Relaxed structures from a DFT study of the (501)[010] symmetric tilt grain boundary in C11b WSi2

They can include metastable forms and reference structures, such as a clean host or a free molecule. Learned potentials proposed many of the starting structures, and made any amorphous part.

One form of the boundary (100 Si and 50 W atoms), relaxed in r2SCAN:
150
Lattice="3.2116 0 0 -1.6058 19.5753 0 0 0 32.4799" pbc="T T T"
W 1.606 11.808 0.279
Si 1.606 14.423 0.539
Si 1.606 16.989 0.726
W 0 0 0.856
Si 0 2.587 0.986
Si 0 5.152 1.173
W 0 7.767 1.433
Si -0.001 10.395 1.729
Si -0.001 12.98 2.009
W 0 15.573 2.246
Si 0.002 18.155 2.408
Si 1.607 1.132 2.538
W 1.606 3.727 2.669
Si 1.605 6.338 2.879
Si 1.603 8.947 3.148
W 1.605 11.57 3.447
Si 1.606 14.164 3.774
Si 1.609 16.706 3.978
W 1.609 19.29 4.093
Si 0.002 2.306 4.189
Si 0 4.888 4.331
W -0.001 7.499 4.539
Si -0.007 10.137 4.878
Si -0.01 12.741 5.256
W 0.008 15.307 5.537
Si 0.007 17.888 5.687
Si 1.61 0.874 5.763
W 1.607 3.463 5.823
Si 1.605 6.073 5.971
Si 1.596 8.704 6.307
W 1.578 11.272 6.549
Si 1.618 13.866 7.116
Si 1.623 16.433 7.32
Si 0.003 2.105 7.379
Si 0.001 4.676 7.432
W 1.614 19.074 7.354
W -0.001 7.229 7.541
Si -0.029 9.86 7.846
Si 1.612 0.763 8.976
W 1.609 3.351 8.976
Si 1.605 5.958 8.976
Si 1.047 12.193 8.976
W 0.042 15.069 8.976
Si 0.015 17.727 8.976
Si -0.029 9.86 10.106
W -0.001 7.229 10.411
Si 0.001 4.676 10.52
Si 0.003 2.105 10.573
Si 1.623 16.433 10.632
W 1.614 19.074 10.598
Si 1.618 13.866 10.836
W 1.578 11.272 11.403
Si 1.596 8.704 11.645
Si 1.605 6.073 11.981
W 1.607 3.463 12.128
Si 1.61 0.874 12.189
Si 0.007 17.888 12.265
W 0.008 15.307 12.415
Si -0.01 12.741 12.696
Si -0.007 10.137 13.074
W -0.001 7.499 13.413
Si 0 4.888 13.621
Si 0.002 2.306 13.763
W 1.609 19.29 13.859
Si 1.609 16.706 13.974
Si 1.606 14.164 14.177
W 1.605 11.57 14.505
Si 1.603 8.947 14.804
Si 1.605 6.338 15.073
W 1.606 3.727 15.283
Si 1.607 1.132 15.414
Si 0.002 18.155 15.544
W 0 15.573 15.706
Si -0.001 12.98 15.943
Si -0.001 10.395 16.223
W 0 7.767 16.519
Si 0 5.152 16.779
Si 0 2.587 16.966
W 0 0 17.096
Si 1.606 16.989 17.226
Si 1.606 14.423 17.413
W 1.606 11.808 17.673
Si 1.607 9.18 17.969
Si 1.606 6.595 18.249
W 1.605 4.002 18.486
Si 1.604 1.42 18.648
Si -0.001 18.443 18.778
W 0 15.848 18.909
Si 0.001 13.237 19.119
Si 0.002 10.628 19.387
W 0.001 8.005 19.687
Si 0 5.411 20.014
Si -0.003 2.869 20.218
W -0.003 0.285 20.333
Si 1.604 17.27 20.429
Si 1.606 14.688 20.571
W 1.606 12.076 20.779
Si 1.612 9.439 21.117
Si 1.616 6.834 21.496
W 1.597 4.269 21.777
Si 1.599 1.687 21.927
Si -0.004 18.702 22.003
W -0.002 16.112 22.063
Si 0 13.502 22.211
Si 0.01 10.871 22.547
W 0.028 8.303 22.789
Si -0.013 5.709 23.356
W -0.009 0.501 23.594
Si -0.017 3.142 23.56
Si 1.602 17.471 23.619
Si 1.605 14.9 23.672
W 1.607 12.347 23.781
Si 1.635 9.715 24.086
Si 1.591 1.848 25.216
W 1.564 4.507 25.216
Si 0.559 7.382 25.216
Si 0.001 13.618 25.216
W -0.003 16.224 25.216
Si -0.007 18.812 25.216
Si 1.635 9.715 26.345
W 1.607 12.347 26.651
W -0.009 0.501 26.838
Si 1.605 14.9 26.76
Si 1.602 17.471 26.813
Si -0.017 3.142 26.872
Si -0.013 5.709 27.076
W 0.028 8.303 27.643
Si 0.01 10.871 27.885
Si 0 13.502 28.221
W -0.002 16.112 28.368
Si -0.004 18.702 28.429
Si 1.599 1.687 28.505
W 1.597 4.269 28.655
Si 1.616 6.834 28.936
Si 1.612 9.439 29.314
W 1.606 12.076 29.653
Si 1.606 14.688 29.861
Si 1.604 17.27 30.003
W -0.003 0.285 30.099
Si -0.003 2.869 30.214
Si 0 5.411 30.417
W 0.001 8.005 30.745
Si 0.002 10.628 31.044
Si 0.001 13.237 31.313
W 0 15.848 31.523
Si -0.001 18.443 31.654
Si 1.604 1.42 31.784
W 1.605 4.002 31.946
Si 1.606 6.595 32.183
Si 1.607 9.18 32.463

One form of the boundary (100 Si and 50 W atoms), relaxed in r2SCAN:
150
Lattice="3.2116 0 0 -1.6058 19.5753 0 0 0 32.4798" pbc="T T T"
W 1.606 11.808 0.084
Si 1.606 14.423 0.344
Si 1.606 16.989 0.531
W 0 0 0.661
Si 0 2.587 0.791
Si 0 5.152 0.978
W 0 7.767 1.238
Si 0.001 10.395 1.534
Si 0.001 12.98 1.814
W -0.001 15.573 2.051
Si -0.002 18.155 2.213
Si 1.605 1.132 2.343
W 1.606 3.727 2.474
Si 1.606 6.338 2.684
Si 1.608 8.947 2.952
W 1.607 11.57 3.252
Si 1.606 14.164 3.579
Si 1.603 16.706 3.783
W 1.603 19.29 3.898
Si -0.002 2.306 3.994
Si 0 4.888 4.136
W 0.001 7.499 4.344
Si 0.007 10.137 4.682
Si 0.01 12.741 5.061
W -0.009 15.307 5.342
Si -0.007 17.888 5.491
Si 1.601 0.874 5.568
W 1.604 3.463 5.628
Si 1.606 6.073 5.776
Si 1.616 8.704 6.112
W 1.634 11.272 6.353
Si 1.593 13.866 6.922
Si 1.589 16.433 7.124
Si -0.003 2.105 7.184
Si -0.001 4.676 7.237
W 1.597 19.074 7.159
W 0.001 7.229 7.345
Si 0.029 9.859 7.651
Si 1.599 0.763 8.781
W 1.603 3.351 8.781
Si 1.607 5.958 8.781
Si 2.166 12.19 8.781
W -0.042 15.069 8.781
Si -0.015 17.727 8.781
Si 0.029 9.859 9.91
W 0.001 7.229 10.216
Si -0.001 4.676 10.325
Si -0.003 2.105 10.377
Si 1.589 16.433 10.437
W 1.597 19.074 10.403
Si 1.593 13.866 10.64
W 1.634 11.272 11.208
Si 1.616 8.704 11.449
Si 1.606 6.073 11.786
W 1.604 3.463 11.933
Si 1.601 0.874 11.994
Si -0.007 17.888 12.07
W -0.009 15.307 12.22
Si 0.01 12.741 12.5
Si 0.007 10.137 12.879
W 0.001 7.499 13.218
Si 0 4.888 13.426
Si -0.002 2.306 13.567
W 1.603 19.29 13.663
Si 1.603 16.706 13.778
Si 1.606 14.164 13.982
W 1.607 11.57 14.31
Si 1.608 8.947 14.609
Si 1.606 6.338 14.878
W 1.606 3.727 15.088
Si 1.605 1.132 15.219
Si -0.002 18.155 15.349
W -0.001 15.573 15.511
Si 0.001 12.98 15.747
Si 0.001 10.395 16.028
W 0 7.767 16.324
Si 0 5.152 16.584
Si 0 2.587 16.771
W 0 0 16.901
Si 1.606 16.989 17.03
Si 1.606 14.423 17.218
W 1.606 11.808 17.477
Si 1.604 9.18 17.774
Si 1.605 6.595 18.054
W 1.606 4.002 18.291
Si 1.608 1.42 18.453
Si 0.001 18.443 18.583
W 0 15.848 18.714
Si -0.001 13.237 18.924
Si -0.002 10.628 19.192
W -0.001 8.005 19.492
Si 0 5.411 19.819
Si 0.003 2.869 20.023
W 0.003 0.285 20.138
Si 1.607 17.27 20.234
Si 1.606 14.688 20.376
W 1.605 12.076 20.584
Si 1.599 9.439 20.922
Si 1.595 6.835 21.301
W 1.614 4.269 21.582
Si 1.613 1.687 21.731
Si 0.004 18.702 21.808
W 0.002 16.112 21.868
Si -0.001 13.502 22.016
Si -0.01 10.871 22.352
W -0.028 8.303 22.593
Si 0.013 5.71 23.162
W 0.009 0.501 23.399
Si 0.017 3.142 23.364
Si 1.609 17.471 23.424
Si 1.607 14.9 23.476
W 1.605 12.346 23.585
Si 1.577 9.716 23.891
Si 1.621 1.848 25.021
W 1.648 4.506 25.021
Si -0.56 7.385 25.021
Si -0.001 13.617 25.021
W 0.003 16.224 25.021
Si 0.007 18.812 25.021
Si 1.577 9.716 26.15
W 1.605 12.346 26.456
W 0.009 0.501 26.643
Si 1.607 14.9 26.565
Si 1.609 17.471 26.617
Si 0.017 3.142 26.677
Si 0.013 5.71 26.88
W -0.028 8.303 27.448
Si -0.01 10.871 27.689
Si -0.001 13.502 28.026
W 0.002 16.112 28.173
Si 0.004 18.702 28.234
Si 1.613 1.687 28.31
W 1.614 4.269 28.46
Si 1.595 6.835 28.74
Si 1.599 9.439 29.119
W 1.605 12.076 29.458
Si 1.606 14.688 29.666
Si 1.607 17.27 29.807
W 0.003 0.285 29.903
Si 0.003 2.869 30.018
Si 0 5.411 30.222
W -0.001 8.005 30.55
Si -0.002 10.628 30.849
Si -0.001 13.237 31.118
W 0 15.848 31.328
Si 0.001 18.443 31.458
Si 1.608 1.42 31.589
W 1.606 4.002 31.751
Si 1.605 6.595 31.987
Si 1.604 9.18 32.268

One form of the boundary (100 Si and 50 W atoms), relaxed in r2SCAN:
150
Lattice="3.2116 0 0 -1.6058 19.5753 0 0 0 32.6375" pbc="T T T"
Si 2.409 0.667 0.243
Si 2.409 3.255 0.496
W 2.409 5.845 0.716
Si 2.409 8.431 0.881
Si -0.803 10.977 1.024
W -0.803 13.569 1.176
Si -0.803 16.172 1.403
Si -0.803 18.781 1.662
W 0.803 1.836 1.954
Si 0.803 4.451 2.235
Si 0.803 6.987 2.45
W 0.803 9.562 2.577
Si 0.803 12.144 2.697
Si 0.803 14.72 2.857
W 0.803 17.351 3.07
Si 2.409 0.398 3.369
Si 2.409 3.02 3.685
W 2.409 5.582 3.979
Si 2.409 8.157 4.167
Si -0.803 10.706 4.268
W -0.803 13.299 4.344
Si -0.803 15.906 4.513
Si -0.803 18.532 4.833
W 0.803 1.575 5.086
Si 0.803 4.174 5.558
Si 0.803 6.706 5.792
W 0.803 9.32 5.849
Si 0.803 11.921 5.901
Si 0.803 14.497 5.974
W 0.803 17.059 6.078
Si 2.409 0.096 6.403
Si 2.409 2.61 6.79
W 2.409 5.298 7.309
Si 2.409 7.94 7.492
Si -0.803 10.549 7.498
W -0.803 13.147 7.509
Si -0.803 15.773 7.526
Si 2.409 0.047 8.695
W 0.803 17.013 8.999
Si 0.803 6.465 9.148
W 0.803 9.247 9.113
Si 0.803 11.869 9.101
Si 0.803 14.454 9.064
Si 2.409 3.357 9.171
W 0.803 1.453 10.063
Si -0.803 18.465 10.243
Si -0.803 15.833 10.548
Si -0.803 10.611 10.719
W -0.803 13.219 10.67
Si 2.409 8.028 10.763
W 2.409 5.457 11
Si 2.409 2.886 11.494
Si 2.409 0.289 11.697
W 0.803 17.244 12.004
Si 0.803 14.625 12.173
Si 0.803 12.041 12.298
W 0.803 9.453 12.395
Si 0.803 6.861 12.479
Si 0.803 4.35 12.745
W 0.803 1.713 13.145
Si -0.803 18.67 13.412
Si -0.803 16.068 13.645
W -0.803 13.462 13.834
Si -0.803 10.859 13.949
Si 2.409 8.31 14.083
W 2.409 5.735 14.281
Si 2.409 3.151 14.557
Si 2.409 0.542 14.85
W 0.803 17.498 15.107
Si 0.803 14.876 15.334
Si 0.803 12.31 15.51
W 0.803 9.73 15.649
Si 0.803 7.15 15.788
Si 0.803 4.595 16
W 0.803 1.967 16.277
Si -0.803 18.908 16.562
Si -0.803 16.32 16.814
W -0.803 13.73 17.035
Si -0.803 11.145 17.2
Si 2.409 8.598 17.342
W 2.409 6.006 17.495
Si 2.409 3.403 17.722
Si 2.409 0.794 17.981
W 0.803 17.739 18.273
Si 0.803 15.125 18.554
Si 0.803 12.588 18.768
W 0.803 10.013 18.896
Si 0.803 7.431 19.016
Si 0.803 4.855 19.176
W 0.803 2.225 19.388
Si -0.803 19.178 19.688
Si -0.803 16.555 20.004
W -0.803 13.994 20.298
Si -0.803 11.418 20.486
Si 2.409 8.869 20.586
W 2.409 6.276 20.662
Si 2.409 3.669 20.832
Si 2.409 1.044 21.152
W 0.803 18 21.405
Si 0.803 15.401 21.877
Si 0.803 12.87 22.111
Si 0.803 7.655 22.22
W 0.803 10.255 22.168
Si 0.803 5.078 22.292
W 0.803 2.516 22.396
Si -0.803 19.48 22.722
Si -0.803 16.966 23.109
W -0.803 14.277 23.628
Si 2.409 3.802 23.845
W 2.409 6.428 23.828
Si 2.409 9.026 23.817
Si -0.803 11.636 23.811
Si -0.803 19.528 25.014
W 0.803 2.562 25.317
Si 0.803 5.121 25.382
Si 0.803 7.706 25.42
W 0.803 10.329 25.432
Si 0.803 13.11 25.466
Si -0.803 16.218 25.489
W 0.803 18.122 26.382
Si 2.409 1.11 26.562
Si 2.409 3.742 26.866
W 2.409 6.356 26.989
Si 2.409 8.964 27.038
Si -0.803 11.547 27.082
W -0.803 14.118 27.319
Si -0.803 16.69 27.812
Si -0.803 19.286 28.016
W 0.803 2.331 28.322
Si 0.803 4.95 28.491
Si 0.803 7.535 28.617
W 0.803 10.123 28.714
Si 0.803 12.714 28.797
Si 0.803 15.226 29.064
W 0.803 17.863 29.464
Si 2.409 0.905 29.73
Si 2.409 3.508 29.964
W 2.409 6.113 30.153
Si 2.409 8.716 30.268
Si -0.803 11.265 30.402
W -0.803 13.84 30.6
Si -0.803 16.425 30.875
Si -0.803 19.033 31.169
W 0.803 2.077 31.425
Si 0.803 4.699 31.652
Si 0.803 7.265 31.829
W 0.803 9.845 31.968
Si 0.803 12.425 32.107
Si 0.803 14.98 32.319
W 0.803 17.608 32.596

One form of the boundary (100 Si and 50 W atoms), relaxed in r2SCAN:
150
Lattice="3.2116 0 0 -1.6058 19.5753 0 0 0 32.393" pbc="T T T"
Si 2.381 0.527 0.279
Si 2.38 3.083 0.58
W 2.385 5.666 0.794
Si 2.389 8.246 0.928
Si -0.82 10.801 1.034
W -0.821 13.403 1.138
Si -0.826 16.025 1.33
Si -0.828 18.665 1.648
W 0.771 1.682 2.049
Si 0.774 4.255 2.361
Si 0.778 6.802 2.525
W 0.785 9.399 2.601
Si 0.788 11.984 2.663
Si 0.787 14.562 2.769
W 0.779 17.194 2.969
Si 2.373 0.276 3.51
Si 2.375 2.796 3.946
W 2.373 5.412 4.114
Si 2.39 8.018 4.207
Si -0.817 10.585 4.254
W -0.815 13.157 4.274
Si -0.815 15.728 4.346
Si -0.828 18.36 4.644
W 0.779 1.319 5.291
Si 0.74 3.992 5.715
Si 0.779 6.603 5.846
W 0.789 9.253 5.857
Si 0.795 11.858 5.861
Si 0.797 14.399 5.867
W 0.798 16.845 5.884
Si -0.8 18.57 6.976
Si -0.803 15.74 7.397
Si 1.837 2.488 7.456
W 2.379 5.296 7.508
Si 2.397 7.959 7.485
Si -0.808 10.563 7.46
W -0.804 13.159 7.458
Si 2.501 0.273 8.498
W 0.811 17.276 8.717
Si 0.806 11.956 9.05
Si 0.808 14.552 8.957
Si 0.796 6.7 9.142
W 0.803 9.352 9.091
Si 0.813 4.136 9.309
W 0.892 1.603 9.888
Si -0.768 18.631 10.163
Si -0.785 16.026 10.383
W -0.793 13.379 10.571
Si -0.796 10.755 10.665
Si 2.416 8.187 10.757
W 2.423 5.609 10.912
Si 2.463 3.054 11.188
Si 2.452 0.454 11.55
W 0.83 17.401 11.852
Si 0.82 14.802 12.067
Si 0.816 12.217 12.227
W 0.815 9.616 12.331
Si 0.819 7.02 12.447
Si 0.831 4.471 12.654
W 0.835 1.871 12.978
Si -0.771 18.823 13.293
Si -0.779 16.239 13.547
W -0.784 13.64 13.745
Si -0.787 11.043 13.88
Si 2.424 8.484 14.011
W 2.431 5.892 14.168
Si 2.437 3.286 14.404
Si 2.44 0.688 14.697
W 0.83 17.65 15.017
Si 0.826 15.057 15.272
Si 0.823 12.503 15.446
W 0.82 9.911 15.559
Si 0.822 7.319 15.672
Si 0.825 4.739 15.852
W 0.831 2.106 16.119
Si -0.775 19.048 16.476
Si -0.774 16.492 16.777
W -0.779 13.909 16.99
Si -0.783 11.329 17.124
Si 2.426 8.775 17.23
W 2.427 6.172 17.335
Si 2.432 3.55 17.527
Si 2.434 0.911 17.845
W 0.835 17.893 18.246
Si 0.832 15.321 18.557
Si 0.828 12.774 18.722
W 0.821 10.176 18.798
Si 0.818 7.591 18.86
Si 0.819 5.014 18.965
W 0.827 2.382 19.166
Si -0.767 19.299 19.706
Si -0.769 16.78 20.143
W -0.767 14.164 20.31
Si -0.784 11.558 20.404
Si 2.421 3.848 20.543
W 2.421 6.419 20.47
Si 2.423 8.99 20.45
Si 2.434 1.215 20.84
W 0.827 18.257 21.487
Si 0.865 15.583 21.911
Si 0.827 12.972 22.043
W 0.808 2.73 22.081
Si 0.809 5.177 22.063
Si 0.811 7.717 22.057
W 0.816 10.322 22.054
Si 2.405 1.006 23.172
Si 2.409 3.835 23.594
W 2.409 6.416 23.654
Si 2.414 9.012 23.656
Si -0.791 11.616 23.681
W -0.773 14.279 23.704
Si -0.231 17.087 23.652
Si -0.895 19.302 24.694
W 0.795 2.299 24.914
Si 0.797 5.024 25.153
Si 0.8 7.62 25.246
W 0.803 10.224 25.287
Si 0.81 12.876 25.338
Si 0.792 15.439 25.506
W 0.714 17.972 26.085
Si 2.374 0.944 26.359
Si 2.391 3.549 26.58
W 2.399 6.196 26.768
Si 2.402 8.82 26.862
Si -0.81 11.388 26.953
W -0.817 13.967 27.109
Si -0.857 16.521 27.385
Si -0.846 19.121 27.746
W 0.776 2.175 28.048
Si 0.786 4.774 28.264
Si 0.79 7.358 28.424
W 0.791 9.96 28.528
Si 0.787 12.555 28.644
Si 0.775 15.104 28.851
W 0.771 17.705 29.174
Si 2.377 0.752 29.49
Si 2.384 3.336 29.744
W 2.39 5.935 29.942
Si 2.393 8.532 30.077
Si -0.818 11.091 30.208
W -0.825 13.684 30.364
Si -0.831 16.29 30.6
Si -0.834 18.888 30.893
W 0.776 1.926 31.214
Si 0.78 4.518 31.469
Si 0.783 7.072 31.642
W 0.785 9.664 31.756
Si 0.784 12.256 31.869
Si 0.781 14.836 32.049
W 0.775 17.469 32.315

One form of the boundary (100 Si and 50 W atoms), relaxed in r2SCAN:
150
Lattice="3.2116 0 0 -1.6058 19.5753 0 0 0 32.5144" pbc="T T T"
W 1.606 11.921 0.143
Si 1.606 14.523 0.381
Si 1.606 17.093 0.548
W 0 0.104 0.661
Si 0 2.698 0.762
Si 0 5.257 0.939
W 0 7.861 1.237
Si 0 10.487 1.555
Si 0 13.079 1.841
W 0 15.677 2.068
Si 0 18.262 2.214
Si 1.606 1.24 2.338
W 1.606 3.832 2.475
Si 1.606 6.436 2.667
Si 1.606 9.032 2.938
W 1.606 11.663 3.283
Si 1.606 14.265 3.588
Si 1.606 16.807 3.79
W 1.606 19.396 3.9
Si 0 2.413 3.992
Si 0 4.991 4.14
W 0 7.605 4.364
Si 0 10.234 4.689
Si 0 12.841 5.044
W 0 15.403 5.332
Si 0 17.978 5.482
Si 1.606 0.963 5.568
W 1.606 3.57 5.652
Si 1.606 6.189 5.796
Si 1.606 8.815 6.074
W 1.606 11.394 6.393
Si 1.606 13.927 6.95
Si 1.606 16.503 7.093
Si 0 2.171 7.192
W 1.606 19.145 7.152
Si 0 4.749 7.269
W 0 7.367 7.429
Si 0 9.993 7.771
Si 0 12.306 8.441
W 0 15.087 8.724
Si 1.606 0.791 8.79
W 1.606 3.38 8.802
Si 1.606 5.957 8.845
Si 0 17.769 8.759
Si 1.606 8.623 9.116
Si 0 2.089 10.398
Si 0 4.635 10.385
W 0 7.15 10.374
W 0 10.253 10.379
Si 1.606 16.449 10.42
W 1.606 19.07 10.395
Si 1.606 13.922 10.579
Si 1.606 8.643 11.625
Si 1.606 11.772 11.723
Si 1.606 5.986 11.921
Si 1.606 0.82 12.012
W 1.606 3.412 11.979
Si 0 17.824 12.071
W 0 15.298 12.155
Si 0 10.156 12.963
W 0 7.431 13.314
Si 0 4.802 13.507
Si 0 2.224 13.602
W 1.606 19.224 13.672
Si 1.606 13.987 13.826
Si 1.606 16.602 13.763
W 1.606 11.429 14.389
Si 1.606 8.875 14.671
Si 1.606 6.251 14.961
W 1.606 3.633 15.135
Si 1.606 1.035 15.239
Si 0 18.055 15.343
W 0 15.475 15.499
Si 0 12.909 15.685
Si 0 10.292 16.059
W 0 7.654 16.4
Si 0 5.052 16.638
Si 0 2.482 16.805
W 1.606 19.472 16.918
Si 1.606 16.877 17.019
Si 1.606 14.318 17.196
W 1.606 11.714 17.494
Si 1.606 9.088 17.812
Si 1.606 6.496 18.099
W 1.606 3.898 18.326
Si 1.606 1.314 18.472
Si 0 18.335 18.595
W 0 15.743 18.732
Si 0 13.139 18.924
Si 0 10.543 19.195
W 0 7.912 19.54
Si 0 5.311 19.845
Si 0 2.768 20.047
W 0 0.179 20.157
Si 1.606 17.162 20.249
Si 1.606 14.585 20.397
W 1.606 11.97 20.621
Si 1.606 9.341 20.946
Si 1.606 6.734 21.302
W 1.606 4.172 21.589
Si 1.606 1.598 21.739
Si 0 18.612 21.825
W 0 16.005 21.909
Si 0 13.386 22.054
Si 0 10.761 22.331
W 0 8.181 22.65
Si 0 5.649 23.207
W 0 0.43 23.41
Si 0 3.072 23.35
Si 1.606 17.405 23.449
Si 1.606 14.826 23.526
W 1.606 12.208 23.686
Si 1.606 9.582 24.028
Si 1.606 7.269 24.698
Si 1.606 1.807 25.017
W 1.606 4.489 24.982
Si 0 18.784 25.048
Si 0 13.618 25.103
W 0 16.196 25.059
Si 0 10.953 25.373
W 1.606 9.322 26.636
W 1.606 12.425 26.631
Si 1.606 14.94 26.642
W 0 0.506 26.652
Si 0 3.126 26.677
Si 1.606 17.486 26.655
Si 0 5.653 26.836
Si 0 10.932 27.882
Si 0 7.803 27.98
Si 0 13.589 28.178
W 0 16.163 28.237
Si 1.606 1.751 28.329
Si 0 18.755 28.269
W 1.606 4.278 28.413
Si 1.606 9.419 29.22
W 1.606 12.144 29.571
Si 1.606 14.774 29.764
W 0 0.352 29.929
Si 1.606 17.351 29.86
Si 0 2.973 30.02
Si 0 5.588 30.084
W 0 8.146 30.646
Si 0 10.7 30.929
Si 0 13.325 31.218
W 0 15.942 31.392
Si 0 18.54 31.497
Si 1.606 1.52 31.6
W 1.606 4.1 31.756
Si 1.606 6.667 31.942
Si 1.606 9.283 32.317

The cleaved cell (100 Si and 50 W atoms, net moment 0.3 μB), relaxed in r2SCAN:
150
Lattice="3.2116 0 0 -1.6058 19.5753 0 0 0 45.4799" pbc="T T F"
Si 1.602 5.842 6.505
W 1.602 3.262 6.72
Si 1.601 0.702 6.906
Si -0.004 9.849 7.713
W -0.004 7.264 7.929
Si -0.004 4.667 8.049
Si -0.004 2.096 8.255
W 1.601 19.086 8.535
Si 1.602 16.522 8.687
Si 1.602 13.83 8.908
W 1.602 11.265 9.165
Si 1.602 8.684 9.293
Si 1.602 6.095 9.555
W 1.602 3.511 9.827
Si 1.601 0.921 9.96
Si -0.004 17.898 10.11
W -0.004 15.303 10.352
Si -0.004 12.698 10.52
Si -0.004 10.104 10.783
W -0.004 7.506 11.073
Si -0.004 4.925 11.282
Si -0.004 2.35 11.485
W 1.601 19.333 11.679
Si 1.601 16.735 11.832
Si 1.602 14.133 12.035
W 1.602 11.532 12.297
Si 1.602 8.926 12.521
Si 1.602 6.353 12.765
W 1.601 3.763 13.008
Si 1.601 1.176 13.178
Si -0.005 18.182 13.348
W -0.004 15.571 13.538
Si -0.003 12.953 13.746
Si -0.003 10.363 13.989
W -0.003 7.762 14.261
Si -0.004 5.173 14.501
Si -0.005 2.615 14.706
W 3.206 0.026 14.88
Si 1.601 17.005 15.024
Si 1.602 14.413 15.212
W 1.603 11.79 15.461
Si 1.604 9.167 15.723
Si 1.603 6.597 15.991
W 1.601 4.017 16.238
Si 1.599 1.443 16.411
Si -0.006 18.46 16.557
W -0.005 15.853 16.7
Si -0.003 13.23 16.9
Si -0.001 10.611 17.161
W -0.003 8 17.454
Si -0.004 5.418 17.765
Si -0.007 2.88 17.974
W -0.007 0.298 18.107
Si 1.6 17.28 18.207
Si 1.602 14.688 18.348
W 1.603 12.069 18.555
Si 1.608 9.432 18.888
Si 1.61 6.837 19.258
W 1.594 4.274 19.543
Si 1.595 1.696 19.694
W -0.005 16.117 19.838
Si -0.008 18.71 19.774
Si -0.003 13.504 19.977
Si 0.005 10.863 20.32
W 0.022 8.298 20.565
Si -0.019 5.706 21.103
Si -0.019 3.146 21.329
W -0.012 0.508 21.366
Si 1.601 14.9 21.442
Si 1.599 17.475 21.391
W 1.602 12.347 21.541
Si 1.627 9.72 21.864
Si 1.588 1.851 22.989
W 1.561 4.512 22.992
Si 0.508 7.311 22.991
Si -0.001 13.612 22.981
W -0.006 16.223 22.984
Si -0.009 18.816 22.985
Si 1.633 9.689 24.123
W 1.607 12.327 24.413
Si 1.603 14.89 24.522
W -0.011 0.503 24.61
Si 1.6 17.47 24.578
Si -0.018 3.141 24.651
Si -0.017 5.698 24.878
W 0.026 8.282 25.42
Si 0.009 10.849 25.65
Si -0.001 13.486 25.977
W -0.004 16.105 26.125
Si -0.007 18.704 26.195
Si 1.596 1.69 26.282
W 1.596 4.264 26.442
Si 1.614 6.824 26.729
Si 1.612 9.42 27.093
W 1.605 12.055 27.412
Si 1.604 14.675 27.611
Si 1.602 17.271 27.755
W -0.005 0.29 27.868
Si -0.005 2.873 28.008
Si -0.001 5.407 28.221
W 0 7.99 28.53
Si 0.002 10.601 28.814
Si 0 13.214 29.063
W -0.002 15.841 29.261
Si -0.004 18.453 29.408
Si 1.601 1.437 29.564
W 1.603 4.007 29.749
Si 1.606 6.586 29.995
Si 1.607 9.156 30.257
W 1.606 11.777 30.518
Si 1.604 14.402 30.737
Si 1.603 17 30.927
W 3.209 0.02 31.094
Si -0.003 2.608 31.282
Si -0.002 5.16 31.493
W 0 7.751 31.725
Si 0 10.348 31.995
Si -0.001 12.939 32.216
W -0.002 15.564 32.41
Si -0.002 18.182 32.61
Si 1.603 1.168 32.804
W 1.604 3.751 32.988
Si 1.605 6.341 33.224
Si 1.605 8.914 33.461
W 1.605 11.518 33.692
Si 1.604 14.127 33.892
Si 1.604 16.743 34.089
W 1.604 19.323 34.297
Si -0.002 2.334 34.508
Si -0.002 4.918 34.717
W -0.001 7.496 34.911
Si -0.001 10.088 35.223
Si -0.001 12.655 35.423
W -0.002 15.306 35.547
Si -0.002 17.911 35.825
Si 1.604 0.921 36.062
W 1.604 3.489 36.174
Si 1.604 6.063 36.469
Si 1.605 8.651 36.695
W 1.605 11.263 36.898
Si 1.604 13.916 36.917
Si 1.604 16.482 37.336
W 1.604 19.072 37.442
Si -0.002 2.081 37.662
Si -0.002 4.685 37.877
W -0.001 7.243 38.001
Si -0.001 9.756 38.257
W -0.002 15.048 38.639
Si -0.002 17.607 38.848
Si 1.604 13.012 38.975
